Relaxed structures from a DFT study of these cases:
- an O vacancy with added S near the interface of amorphous HfO2 on amorphous InGa3Zn2O8
- an O vacancy near the interface of amorphous HfO2 on amorphous InGa3Zn2O8

They can include metastable forms and reference structures, such as a clean host or a free molecule. Learned potentials proposed many of the starting structures, and made any amorphous part.

A periodic cell (Ga30Hf40In10O159SZn20, charge +4, net moment 2 μB), relaxed in r2SCAN:
260
Lattice="11 0 0 0 11 0 0 0 25.96" pbc="T T T"
Ga 0.862 4.856 0.202
O 0.575 1.283 0.36
Ga 1.826 9.325 0.547
O 4.521 5.736 0.708
O 0.636 7.944 0.749
O 4.314 10.97 0.654
O 10.248 5.821 0.933
O 3.477 8.453 0.912
Zn 4.763 1.882 0.98
In 9.701 2.426 1.073
O 7.67 9.952 1.352
Zn 7.256 0.844 1.745
O 1.821 5.495 1.693
O 7.189 5.868 1.684
Zn 7.089 7.964 1.8
In 9.758 9.832 1.856
O 0.996 10.318 1.912
Ga 1.37 1.265 2.105
O 3.13 1.993 2.14
O 6.211 2.603 2.141
Zn 5.728 4.562 2.069
Ga 4.512 9.756 2.1
O 0.574 3.009 2.342
Ga 0.493 6.766 2.273
O 9.072 7.786 2.316
In 3.456 6.761 2.443
O 9.312 0.863 2.481
O 8.895 3.709 2.549
Ga 8.888 5.588 2.514
Zn 2.609 3.812 2.65
O 5.242 8.053 2.852
O 5.762 0.035 3.01
O 1.683 7.845 3.172
O 4.231 4.871 3.329
O 3.325 10.145 3.459
Zn 7.564 2.837 3.613
O 10.565 5.783 3.552
Zn 4.046 0.997 3.655
Ga 1.485 9.655 3.708
Ga 0.136 4.042 3.837
O 1.152 0.726 4.031
O 10.297 9.629 4.023
O 8.143 6.041 4.272
In 10.072 0.781 4.504
O 1.868 4.25 4.524
In 9.072 7.916 4.48
Ga 6.741 10.611 4.486
Ga 5.486 7.825 4.694
O 7.112 8.847 4.701
O 3.486 6.884 4.826
O 8.015 0.934 4.95
O 10.22 2.929 4.988
O 6.629 3.51 5.101
Ga 3.439 5.023 5.076
O 3.695 1.919 5.243
Ga 7.209 5.152 5.533
O 1.636 9.363 5.592
O 5.868 6.373 5.717
O 5.889 0.19 6.022
In 1.931 1.148 5.966
Ga 2.787 8.053 6.031
Zn 5.087 2.832 6.115
O 4.599 8.633 6.367
O 9.721 7.869 6.471
O 10.829 0.308 6.582
Zn 10.99 9.309 6.635
Ga 10.489 3.337 6.742
O 4.037 4.47 6.746
Ga 7.463 1.078 6.764
Ga 4.766 10.318 7.136
O 1.14 2.662 7.213
O 10.433 5.095 7.209
O 7.838 5.194 7.31
Zn 5.615 7.136 7.417
O 3.072 10.99 7.414
O 6.323 2.318 7.571
O 9.137 2.271 7.55
Ga 9.059 6.588 7.608
O 2.105 7.42 7.637
O 8.308 10.718 7.804
Zn 0.861 5.989 7.931
Ga 9.922 0.589 8.22
O 7.342 7.594 8.289
In 7.792 3.551 8.629
Ga 3.9 4.605 8.582
O 0.443 9.726 8.638
O 5.773 10.335 8.683
Zn 1.739 2.347 8.918
O 4.548 6.42 8.932
Ga 7.467 9.38 8.874
Ga 2.23 10.227 8.864
O 3.752 2.848 9.139
Zn 5.549 1.466 9.157
O 10.231 6.853 9.165
O 2.226 5.385 9.325
Ga 2.844 7.337 9.385
O 3.525 9.082 9.549
O 6.343 4.496 9.941
O 2.028 0.652 9.977
O 7.309 1.904 9.968
Ga 10.769 8.632 9.992
O 9.974 0.925 10.063
O 8.99 9.232 10.104
In 6.388 6.58 10.176
O 9.091 4.045 10.441
O 1.044 2.933 10.644
Ga 9.661 5.801 10.622
O 1.399 7.772 10.616
O 6.487 8.798 10.572
Ga 4.91 9.878 10.638
O 4.926 0.724 10.816
Ga 1.684 4.605 10.943
Ga 8.363 0.881 11.021
In 3.353 2.001 11.141
Zn 0.556 0.415 11.181
O 8.244 6.756 11.217
Zn 7.21 3.482 11.333
O 3.384 4.121 11.575
O 0.14 5.33 11.657
Ga 8.067 8.71 11.685
O 5.202 6.658 11.906
O 0.102 9.584 11.859
In 10.277 3.094 12.038
O 8.061 10.607 12.307
O 4.525 9.407 12.389
O 8.027 2.16 12.497
Ga 3.938 5.551 12.491
Ga 1.18 8.119 12.511
O 2.742 0.993 12.809
O 10.87 1.258 12.855
O 2.313 6.469 12.918
S 7.239 5.256 13.211
Zn 5.732 8.133 13.177
O 1.194 3.564 13.408
O 10.704 7.356 13.39
O 7.669 8.151 13.4
Zn 10.073 10.418 13.367
Zn 3.436 10.32 13.567
O 9.683 4.234 13.768
Hf 0.369 5.455 13.836
Hf 7.351 0.897 14.125
O 2.119 8.724 14.132
Hf 1.518 1.748 14.18
O 4.254 5.328 14.301
O 6.804 4.354 14.366
Zn 9.088 7.502 14.612
O 5.585 1.92 14.801
Hf 3.166 7.067 14.84
O 8.754 10.671 14.854
O 4.964 7.932 14.963
O 0.315 10.785 14.994
O 6.066 10.522 15.206
O 2.926 0.034 15.34
O 8.465 2.136 15.304
Hf 4.834 3.703 15.299
O 1.688 5.696 15.396
O 3.007 2.851 15.453
O 10.12 5.937 15.531
Hf 9.258 4.001 15.792
O 0.426 2.136 15.885
Hf 9.854 0.838 16.135
Hf 1.441 9.567 16.145
O 8.001 7.875 16.206
Hf 4.661 0.569 16.32
Hf 6.211 8.819 16.38
O 2.574 7.783 16.649
O 10.891 8.185 16.714
O 7.87 4.756 16.847
Hf 0.619 6.284 17.048
O 5.199 4.112 17.137
O 10.873 4.171 17.069
Hf 1.82 3.053 17.196
O 4.67 9.829 17.413
O 5.402 7.317 17.609
O 10.006 10.472 17.594
O 5.977 1.255 17.695
Hf 9.057 8.586 17.848
O 2.049 10.273 17.845
O 3.438 1.867 17.869
O 9.469 2.023 17.885
O 2.1 4.877 18.032
Hf 6.688 5.805 18.032
O 7.333 9.715 17.99
Hf 3.583 8.187 18.473
O 0.954 1.967 18.691
O 8.146 6.944 18.782
Hf 5.241 2.871 18.885
O 10.761 5.821 18.895
Hf 10.288 3.691 19.022
O 1.622 7.65 19.047
Hf 10.109 0.602 19.284
Hf 6.55 0.129 19.397
Hf 2.679 0.554 19.379
O 5.991 4.786 19.527
O 10.074 8.428 19.596
O 3.793 6.52 19.666
O 6.952 2.19 19.855
O 8.705 4.527 19.858
O 4.669 1.001 19.995
Hf 1.784 5.754 19.951
O 3.427 9.558 20.006
O 0.766 10.835 20.169
O 8.46 10.894 20.191
O 0.735 4.012 20.433
Hf 9.436 6.46 20.435
O 4.114 3.465 20.46
O 9.864 2.209 20.563
Hf 0.823 8.829 20.623
O 6.222 9.825 20.981
O 2.377 1.626 21.161
Hf 4.691 5.338 21.244
O 0.364 6.813 21.309
Hf 7.719 3.365 21.357
O 8.165 7.685 21.415
Hf 0.592 2.325 21.636
O 2.646 5.641 21.765
Hf 4.399 9.087 21.875
Hf 8.16 9.645 21.894
O 6.59 4.913 22.005
O 5.323 7.215 21.99
O 10.318 9.519 21.99
Hf 4.228 2.059 22.072
O 2.311 8.47 22.073
O 9.065 5.394 22.242
O 6.253 2.202 22.483
O 4.235 10.993 22.518
O 4.226 4.013 22.929
Hf 7.221 6.663 22.934
O 8.707 2.79 23.026
Hf 1.651 6.8 23.118
O 0.457 0.955 23.249
O 0.519 3.506 23.187
O 7.247 8.701 23.526
O 8.717 10.765 23.547
Hf 10.715 10.182 23.841
Hf 9.632 4.407 23.942
O 3.185 1.728 24.038
O 0.334 8.221 23.974
O 4.292 8.93 23.999
Hf 7.106 2.186 24.422
O 3.125 6.382 24.407
O 0.324 5.799 24.502
O 5.826 5.98 24.462
O 6.066 0.304 24.649
O 8.594 6.396 24.566
Hf 3.931 10.866 24.566
Hf 1.282 2.197 24.712
Hf 4.142 4.493 24.846
O 1.913 10.283 24.949
O 8.051 3.874 25.163
Hf 7.503 9.986 25.192
O 5.421 3.002 25.402
Hf 10.198 7.358 25.41
Hf 4.664 7.472 25.363
O 10.687 3.49 25.539
O 2.341 3.826 25.519
O 9.618 9.391 25.56
Zn 7.219 5.476 25.793
O 8.183 1.214 25.892
O 6.336 8.367 25.955

A periodic cell (Ga30Hf40In10O159SZn20, charge +2), relaxed in r2SCAN:
260
Lattice="11 0 0 0 11 0 0 0 25.96" pbc="T T T"
O 6.314 8.36 0.006
Ga 0.858 4.828 0.216
O 0.602 1.295 0.378
Ga 1.816 9.322 0.557
O 4.505 5.721 0.724
O 0.629 7.938 0.744
O 4.283 10.976 0.652
O 10.251 5.802 0.942
O 3.468 8.45 0.911
Zn 4.756 1.88 0.993
In 9.701 2.433 1.087
O 7.675 9.947 1.345
Zn 7.257 0.849 1.727
O 1.825 5.485 1.701
O 7.192 5.875 1.689
Zn 7.096 7.964 1.803
In 9.768 9.839 1.847
O 1.004 10.324 1.922
Ga 1.383 1.282 2.124
O 6.206 2.617 2.138
Zn 5.726 4.577 2.096
Ga 4.502 9.766 2.092
O 3.141 2.012 2.167
Ga 0.494 6.766 2.269
O 9.094 7.793 2.305
O 0.572 3.023 2.367
O 9.314 0.868 2.475
O 8.867 3.707 2.548
Ga 8.897 5.583 2.524
In 3.449 6.764 2.47
Zn 2.647 3.827 2.7
O 5.229 8.071 2.846
O 5.758 0.055 2.989
O 1.685 7.856 3.155
O 4.247 4.91 3.371
O 3.327 10.159 3.458
Zn 7.544 2.84 3.632
O 10.584 5.78 3.557
Zn 4.039 1 3.695
Ga 1.49 9.66 3.73
Ga 0.188 4.063 3.877
O 1.17 0.753 4.042
O 10.301 9.662 4.004
O 8.16 6.077 4.253
In 10.087 0.822 4.503
In 9.074 7.957 4.472
Ga 6.753 10.658 4.467
O 1.916 4.251 4.562
Ga 5.453 7.893 4.691
O 7.111 8.891 4.667
O 8.022 0.996 4.926
O 3.452 6.905 4.874
O 10.249 2.981 5.031
O 6.601 3.573 5.087
Ga 3.474 5.059 5.16
O 3.695 1.949 5.267
Ga 7.214 5.207 5.519
O 1.632 9.348 5.596
O 5.881 6.438 5.688
O 5.898 0.248 5.984
In 1.907 1.235 6.005
Zn 5.071 2.897 6.15
Ga 2.76 8.041 6.126
O 4.58 8.715 6.315
O 9.751 7.921 6.438
O 10.825 0.357 6.547
Zn 0.009 9.355 6.657
Ga 7.481 1.124 6.76
Ga 10.474 3.419 6.795
O 4.088 4.524 6.829
Ga 4.747 10.398 7.101
O 7.959 5.226 7.236
O 1.078 2.66 7.305
O 10.567 5.163 7.309
O 3.045 0.035 7.402
Zn 5.682 7.281 7.362
O 6.338 2.347 7.556
O 9.122 2.333 7.568
Ga 9.159 6.626 7.59
O 2.05 7.473 7.728
O 8.343 10.797 7.807
Ga 9.971 0.659 8.228
O 7.409 7.682 8.219
Zn 0.965 5.913 8.283
In 7.721 3.636 8.621
O 5.785 10.428 8.609
Ga 4.251 4.699 8.745
O 0.385 9.89 8.655
O 4.567 6.675 8.817
Ga 7.461 9.455 8.841
Ga 2.209 10.359 8.9
Zn 1.813 2.683 8.991
Zn 5.5 1.551 9.147
O 3.809 2.908 9.138
O 10.222 6.943 9.186
Ga 2.892 7.419 9.457
O 6.062 4.658 9.585
O 2.418 5.505 9.62
O 3.481 9.208 9.592
O 1.978 0.8 9.978
Ga 10.729 8.727 9.983
O 9.946 1.077 10.086
O 7.208 2.087 10.07
In 6.33 6.714 10.102
O 8.961 9.356 10.121
O 8.966 4.154 10.359
O 6.445 8.882 10.484
Ga 9.585 5.892 10.628
O 1.346 7.894 10.585
Ga 4.888 9.944 10.661
O 4.897 0.767 10.78
O 1.254 3.177 10.765
Ga 8.306 0.939 11
O 8.15 6.857 11.14
Zn 0.542 0.47 11.177
In 3.366 2.069 11.154
Ga 1.939 4.852 11.424
Zn 7.286 3.517 11.467
O 0.01 5.339 11.636
O 3.684 4.076 11.735
O 4.961 6.837 11.725
Ga 7.973 8.808 11.67
In 10.322 3.136 11.889
O 0.086 9.661 11.853
O 7.751 10.677 12.207
O 4.549 9.509 12.411
O 8.272 2.109 12.514
Ga 4.813 5.235 12.514
Ga 1.137 8.102 12.464
O 2.114 6.373 12.792
O 2.854 1.079 12.902
O 0.019 1.347 12.873
S 7.025 5.047 13.126
Zn 5.668 8.132 13.128
O 1.355 3.803 13.3
O 10.589 7.451 13.358
O 7.581 8.257 13.366
Zn 10.268 10.42 13.428
Zn 3.386 10.318 13.581
O 9.76 4.124 13.721
Hf 0.218 5.542 13.783
O 2.122 8.66 14.034
Hf 7.393 0.833 14.052
Hf 1.621 2.049 14.072
O 4.261 5.246 14.311
Zn 8.963 7.568 14.518
O 6.962 4.3 14.601
Hf 3.126 6.944 14.674
O 8.822 10.652 14.733
O 5.613 1.859 14.799
O 4.923 7.864 14.92
O 0.286 10.563 15.093
O 6.135 10.463 15.229
O 8.506 2.059 15.326
Hf 4.969 3.68 15.338
O 1.59 5.711 15.318
O 3.011 10.837 15.42
O 3.08 2.864 15.473
O 9.966 5.931 15.48
Hf 9.024 4.025 15.648
O 0.579 1.972 15.824
Hf 9.918 0.781 16.11
Hf 1.518 9.443 16.142
O 7.982 7.823 16.188
Hf 4.716 0.506 16.279
Hf 6.177 8.722 16.345
O 2.659 7.694 16.568
O 10.901 8.075 16.758
O 10.76 4.045 16.943
Hf 0.496 6.14 16.97
O 7.912 4.604 17.116
Hf 1.825 2.946 17.181
O 5.22 4.073 17.206
O 4.721 9.775 17.459
O 5.394 7.243 17.606
O 9.955 10.394 17.582
O 5.985 1.206 17.701
Hf 9.055 8.509 17.826
O 3.439 1.794 17.868
O 9.483 1.895 17.902
O 2.077 10.114 17.889
O 2.016 4.799 17.969
O 7.325 9.626 17.987
Hf 6.656 5.724 18.11
Hf 3.581 8.117 18.42
O 0.958 1.855 18.665
O 8.121 6.894 18.805
Hf 5.231 2.783 18.902
Hf 10.208 3.614 18.939
O 10.71 5.743 18.857
O 1.636 7.579 19.056
Hf 10.094 0.498 19.28
Hf 6.526 0.02 19.358
Hf 2.668 0.469 19.361
O 6.018 4.678 19.619
O 3.787 6.397 19.622
O 10.071 8.372 19.593
O 6.933 2.098 19.871
O 8.714 4.468 19.926
Hf 1.765 5.676 19.896
O 4.646 0.928 19.996
O 3.427 9.466 20.017
O 0.77 10.756 20.168
O 8.426 10.816 20.18
O 0.696 3.938 20.36
Hf 9.429 6.414 20.43
O 9.85 2.125 20.536
O 4.083 3.401 20.464
Hf 0.838 8.757 20.587
O 6.199 9.76 20.984
O 2.349 1.562 21.154
Hf 7.659 3.312 21.34
Hf 4.662 5.281 21.252
O 0.355 6.748 21.286
O 8.137 7.643 21.407
Hf 0.567 2.295 21.593
O 2.612 5.578 21.736
Hf 4.385 9.037 21.865
Hf 8.143 9.597 21.882
O 5.296 7.162 21.982
O 10.297 9.473 21.974
Hf 4.19 2.003 22.064
O 6.57 4.864 22.058
O 2.293 8.414 22.085
O 9.055 5.421 22.281
O 6.211 2.153 22.496
O 4.214 10.946 22.52
O 4.191 3.969 22.935
Hf 7.216 6.624 22.937
O 8.673 2.771 23.006
Hf 1.631 6.744 23.095
O 0.43 0.927 23.245
O 0.482 3.477 23.16
O 7.228 8.665 23.529
O 8.7 10.729 23.535
Hf 10.699 10.142 23.808
Hf 9.617 4.378 23.928
O 3.16 1.689 24.03
O 0.316 8.176 23.956
O 4.278 8.897 24.006
Hf 7.086 2.166 24.416
O 3.116 6.352 24.393
O 0.314 5.765 24.509
O 5.811 5.957 24.479
O 8.573 6.387 24.595
Hf 3.913 10.831 24.563
O 6.055 0.275 24.659
Hf 1.261 2.173 24.694
Hf 4.131 4.474 24.842
O 1.894 10.256 24.943
O 8.033 3.856 25.151
Hf 7.495 9.958 25.183
O 5.405 2.978 25.398
Hf 10.194 7.334 25.407
Hf 4.648 7.449 25.372
O 10.673 3.47 25.535
O 2.327 3.803 25.507
O 9.615 9.372 25.548
Zn 7.212 5.454 25.805
O 8.18 1.207 25.885

A periodic cell (Ga30Hf40In10O159SZn20, charge +1, net moment 1 μB), relaxed in r2SCAN:
260
Lattice="11 0 0 0 11 0 0 0 25.96" pbc="T T T"
O 6.311 8.383 0.02
Ga 0.876 4.83 0.223
O 0.611 1.31 0.356
Ga 1.828 9.331 0.554
O 4.522 5.733 0.747
O 4.296 10.983 0.662
O 0.586 8 0.805
O 3.472 8.452 0.919
Zn 4.768 1.888 0.989
O 10.282 5.817 0.965
In 9.702 2.451 1.077
O 7.696 9.951 1.348
Zn 7.273 0.849 1.731
O 1.846 5.506 1.703
O 7.19 5.869 1.717
Zn 7.1 7.965 1.794
In 9.794 9.829 1.827
O 1.036 10.355 1.917
Ga 1.392 1.304 2.097
Zn 5.721 4.577 2.095
Ga 4.521 9.771 2.093
O 3.151 2.028 2.159
O 6.221 2.623 2.155
O 0.586 3.05 2.348
Ga 0.517 6.772 2.285
O 9.06 7.786 2.328
O 9.334 0.872 2.46
Ga 8.9 5.611 2.543
In 3.476 6.776 2.469
O 8.896 3.725 2.572
Zn 2.644 3.839 2.696
O 5.255 8.083 2.858
O 5.779 0.064 2.988
O 1.706 7.867 3.174
O 4.248 4.902 3.38
O 3.351 10.171 3.465
Zn 7.558 2.857 3.645
O 10.588 5.804 3.574
Zn 4.052 1.015 3.683
Ga 1.505 9.688 3.71
Ga 0.165 4.071 3.864
O 1.172 0.782 4.024
O 10.309 9.666 3.979
O 8.162 6.076 4.293
In 10.086 0.815 4.489
In 9.077 7.966 4.483
Ga 6.763 10.68 4.478
O 1.895 4.273 4.557
Ga 5.49 7.894 4.705
O 7.126 8.916 4.696
O 3.493 6.921 4.848
O 8.021 1.033 4.914
O 10.26 2.968 5.024
O 6.612 3.582 5.114
Ga 3.455 5.074 5.143
O 3.68 2.002 5.231
Ga 7.226 5.214 5.579
O 1.638 9.398 5.573
O 5.902 6.462 5.744
O 5.887 0.304 5.968
In 1.888 1.298 5.975
Zn 5.05 2.93 6.136
Ga 2.779 8.09 6.051
O 4.588 8.745 6.302
O 9.765 7.936 6.44
O 10.832 0.37 6.536
Zn 0.032 9.362 6.665
Ga 7.481 1.193 6.761
Ga 10.436 3.43 6.789
O 4.043 4.55 6.818
Ga 4.74 10.434 7.07
O 10.54 5.192 7.219
O 1.056 2.688 7.316
O 7.965 5.205 7.287
O 3.048 0.106 7.37
Zn 5.66 7.303 7.419
O 9.075 2.359 7.549
O 6.275 2.381 7.556
Ga 9.126 6.648 7.587
O 2.045 7.509 7.633
O 8.339 10.788 7.713
Zn 0.975 5.936 8.091
Ga 9.937 0.685 8.186
O 7.428 7.698 8.21
O 0.426 9.861 8.644
O 5.771 10.428 8.588
Ga 4.232 4.737 8.715
In 7.681 3.642 8.76
Ga 7.471 9.483 8.807
O 4.552 6.756 8.896
Ga 2.214 10.422 8.866
Zn 1.845 2.626 8.985
Zn 5.526 1.563 9.145
O 3.845 2.9 9.138
O 10.23 6.967 9.159
O 5.996 4.719 9.442
O 2.37 5.53 9.441
Ga 2.845 7.473 9.364
O 3.46 9.244 9.529
O 7.306 1.848 9.831
O 2.039 0.822 10.009
O 10.043 1.04 10.015
Ga 10.717 8.724 9.97
In 6.4 6.663 10.147
O 8.94 9.434 10.096
O 8.883 4.259 10.408
O 6.436 8.858 10.457
Ga 9.622 5.933 10.62
O 1.36 7.863 10.574
Ga 4.891 9.921 10.586
O 4.868 0.749 10.699
O 1.295 3.236 10.726
Ga 8.387 0.992 10.976
Zn 0.575 0.35 11.118
In 3.446 2.192 11.202
Ga 1.865 5.039 11.234
O 8.225 6.933 11.178
O 3.486 4.256 11.615
O 0.022 5.334 11.641
Ga 7.952 8.912 11.65
O 0.009 9.575 11.816
O 5.306 6.636 11.928
In 10.643 2.989 11.983
Zn 8.025 3.961 12.204
O 7.614 10.816 12.193
O 4.507 9.433 12.329
O 8.816 2.095 12.388
Ga 4.809 5.04 12.541
Ga 1.124 8.091 12.48
S 6.043 3.2 12.737
O 2.058 6.38 12.786
O 0.362 1.115 12.9
O 3.181 1.211 12.979
Zn 5.696 8.121 13.148
O 7.6 8.353 13.347
O 10.597 7.445 13.425
Zn 10.304 10.456 13.435
O 1.05 3.635 13.513
O 9.341 4.476 13.576
Zn 3.455 10.328 13.567
Hf 0.152 5.511 13.824
O 2.138 8.698 14.011
Hf 7.288 0.83 14.104
Hf 1.812 1.915 14.236
O 4.255 5.282 14.303
Zn 8.999 7.659 14.497
Hf 3.115 6.938 14.642
O 8.79 10.735 14.689
O 4.896 7.917 14.9
O 0.192 10.443 15.148
O 5.656 1.852 15.16
O 6.114 10.456 15.199
O 8.511 2.174 15.258
O 1.583 5.73 15.279
O 2.937 10.973 15.345
Hf 5.1 3.759 15.354
O 3.092 2.964 15.539
Hf 8.737 4.185 15.635
O 6.892 4.886 15.605
O 10.003 5.842 15.589
O 0.675 1.812 15.915
Hf 9.905 0.816 16.1
O 8.026 7.869 16.126
Hf 1.493 9.403 16.162
Hf 6.175 8.688 16.346
Hf 4.662 0.507 16.378
O 2.668 7.66 16.56
O 10.936 8.043 16.782
O 10.978 3.985 16.992
Hf 0.586 6.099 17.018
Hf 1.83 2.962 17.247
O 5.184 3.983 17.299
O 4.69 9.695 17.409
O 8.392 4.294 17.62
O 5.455 7.152 17.563
O 9.912 10.371 17.557
O 6.006 1.105 17.777
Hf 9.061 8.462 17.82
O 3.484 1.718 17.879
O 9.517 1.822 17.878
Hf 6.74 5.535 17.895
O 2.087 10.109 17.876
O 2.136 4.853 17.991
O 7.3 9.551 18.023
Hf 3.63 8.039 18.406
O 1.024 1.748 18.707
O 8.146 6.796 18.709
Hf 10.023 3.628 18.825
Hf 5.254 2.733 18.93
O 10.706 5.745 18.862
O 1.665 7.541 19.049
Hf 10.165 0.456 19.254
Hf 2.677 0.436 19.38
Hf 6.573 10.977 19.4
O 6.108 4.665 19.555
O 3.837 6.389 19.643
O 10.08 8.364 19.595
O 6.971 2.057 19.888
Hf 1.77 5.629 19.91
O 3.484 9.412 19.996
O 4.658 0.912 20.055
O 8.807 4.486 20.185
O 0.811 10.693 20.199
O 8.474 10.78 20.179
O 0.707 3.917 20.285
Hf 9.425 6.43 20.438
O 9.851 2.088 20.481
O 4.125 3.406 20.472
Hf 0.863 8.706 20.573
O 6.221 9.768 21.042
O 2.351 1.571 21.166
Hf 4.72 5.294 21.211
Hf 7.636 3.279 21.34
O 0.373 6.726 21.295
O 8.076 7.652 21.355
Hf 0.56 2.339 21.521
O 2.649 5.571 21.741
Hf 4.4 9.023 21.86
Hf 8.179 9.589 21.881
O 5.308 7.162 22.013
O 10.31 9.429 21.993
Hf 4.188 1.989 22.059
O 6.608 4.875 22.056
O 2.311 8.401 22.086
O 9.103 5.607 22.422
O 6.207 2.135 22.529
O 4.2 10.933 22.53
O 4.218 3.967 22.932
O 8.682 2.805 23.002
Hf 7.251 6.638 22.958
O 0.463 3.492 23.132
Hf 1.649 6.736 23.088
O 0.438 0.937 23.229
O 8.722 10.744 23.537
O 7.279 8.664 23.55
Hf 10.723 10.151 23.799
Hf 9.636 4.392 23.928
O 3.172 1.694 24.043
O 0.362 8.183 23.983
O 4.294 8.896 24.018
Hf 7.093 2.177 24.422
O 3.125 6.351 24.408
O 0.333 5.773 24.526
O 5.819 5.952 24.493
Hf 3.926 10.832 24.564
O 6.071 0.279 24.672
Hf 1.261 2.184 24.659
O 8.546 6.444 24.705
Hf 4.142 4.475 24.818
O 1.913 10.26 24.945
O 8.054 3.86 25.166
Hf 7.519 9.964 25.177
O 5.423 2.989 25.413
Hf 10.216 7.337 25.41
Hf 4.66 7.445 25.371
O 10.688 3.486 25.537
O 2.337 3.812 25.497
O 9.635 9.391 25.548
Zn 7.216 5.448 25.828
O 8.188 1.217 25.898
